Relaxed surfaces of ZnZrO3 (R-3)

Miller indices refer to the conventional cell with roughly a = 5.3 Å, c = 14.2 Å. A slab's termination, or an adsorbate's site, needn't be the most stable one. Unless it was free, the lattice is the bulk crystal's, which may come from another functional.

A (0001) slab with F added as an adsorbate (1 F, 12 O, 4 Zn and 4 Zr atoms, net moment 1 μB), relaxed in r2SCAN with the first 11 atoms held:
21
Lattice="5.3645 0 0 -2.6823 4.6458 0 0 0 23.5672" pbc="T T F"
Zn 0 0 6.89
O 1.866 0.1 7.067
O 4.345 1.566 7.067
O 1.836 2.98 7.067
Zr 0 3.097 7.876
Zr 2.682 1.549 8.438
O 0.832 1.681 9.324
O -1.642 3.085 9.324
O 0.811 4.525 9.324
Zn 0 0 10.185
Zn 0 3.097 10.882
O -0.771 1.362 11.661
O 1.85 3.238 11.715
O -1.084 4.603 11.763
Zr 2.741 1.536 12.422
Zr 2.685 4.621 13.305
O 0.908 1.851 13.724
O 3.481 0.17 13.912
O 3.448 2.832 13.852
Zn -0.204 3.325 14.386
F 0.906 0.232 15.197

A (0001) slab with F added as an adsorbate (1 F, 12 O, 4 Zn and 4 Zr atoms, net moment 1 μB), relaxed in r2SCAN with the first 11 atoms held:
21
Lattice="5.3645 0 0 -2.6823 4.6458 0 0 0 23.5672" pbc="T T F"
Zn 0 0 6.89
O 1.866 0.1 7.067
O 4.345 1.566 7.067
O 1.836 2.98 7.067
Zr 0 3.097 7.876
Zr 2.682 1.549 8.438
O 0.832 1.681 9.324
O -1.642 3.085 9.324
O 0.811 4.525 9.324
Zn 0 0 10.185
Zn 0 3.097 10.882
O 1.62 0.023 11.691
O 4.522 1.389 11.694
O 1.894 3.224 11.69
Zr 2.661 1.543 12.608
Zr 5.345 0.004 13.179
O 3.49 0.082 13.903
O 0.98 1.584 13.893
O 3.618 3.001 13.91
Zn -0.011 3.105 14.677
F 0.705 3.141 16.312

A (0001) slab (12 O, 4 Zn and 4 Zr atoms), relaxed in r2SCAN with the first 11 atoms held:
20
Lattice="5.3645 0 0 -2.6823 4.6458 0 0 0 23.5672" pbc="T T F"
Zn 0 0 6.89
O 1.866 0.1 7.067
O 4.345 1.566 7.067
O 1.836 2.98 7.067
Zr 0 3.097 7.876
Zr 2.682 1.549 8.438
O 0.832 1.681 9.324
O -1.642 3.085 9.324
O 0.811 4.525 9.324
Zn 0 0 10.185
Zn 0 3.097 10.882
O 1.64 0.011 11.745
O 4.532 1.421 11.745
O 1.863 3.219 11.746
Zr 2.68 1.55 12.629
Zr -0.002 0.002 13.191
O 3.526 0.12 13.998
O 1.019 1.532 13.999
O 3.496 2.998 13.999
Zn -0.003 3.099 14.167

A (0001) slab (12 O, 4 Zn and 4 Zr atoms), relaxed in HSE06+D4 with the first 11 atoms held:
20
Lattice="5.3645 0 0 -2.6823 4.6458 0 0 0 23.5672" pbc="T T F"
Zn 0 0 6.89
O 1.866 0.1 7.067
O 4.345 1.566 7.067
O 1.836 2.98 7.067
Zr 0 3.097 7.876
Zr 2.682 1.549 8.438
O 0.832 1.681 9.324
O -1.642 3.085 9.324
O 0.811 4.525 9.324
Zn 0 0 10.185
Zn 0 3.097 10.882
O 1.644 0.021 11.74
O 4.525 1.413 11.74
O 1.878 3.212 11.74
Zr 2.682 1.549 12.623
Zr 0 0 13.164
O 3.536 0.118 13.969
O 1.016 1.524 13.969
O 3.494 3.004 13.969
Zn 0 3.097 14.16

A (0001) slab with F added as an adsorbate (1 F, 12 O, 4 Zn and 4 Zr atoms, net moment 1 μB), relaxed in HSE06+D4 with the first 11 atoms held:
21
Lattice="5.3645 0 0 -2.6823 4.6458 0 0 0 23.5672" pbc="T T F"
Zn 0 0 6.89
O 1.866 0.1 7.067
O 4.345 1.566 7.067
O 1.836 2.98 7.067
Zr 0 3.097 7.876
Zr 2.682 1.549 8.438
O 0.832 1.681 9.324
O -1.642 3.085 9.324
O 0.811 4.525 9.324
Zn 0 0 10.185
Zn 0 3.097 10.882
O 4.579 1.357 11.663
O 1.855 3.226 11.714
O -1.086 4.615 11.766
Zr 2.741 1.535 12.413
Zr 2.667 4.607 13.267
O 0.885 1.84 13.714
O 3.434 2.835 13.827
O 3.475 0.162 13.88
Zn -0.228 3.338 14.393
F 0.866 0.249 15.162
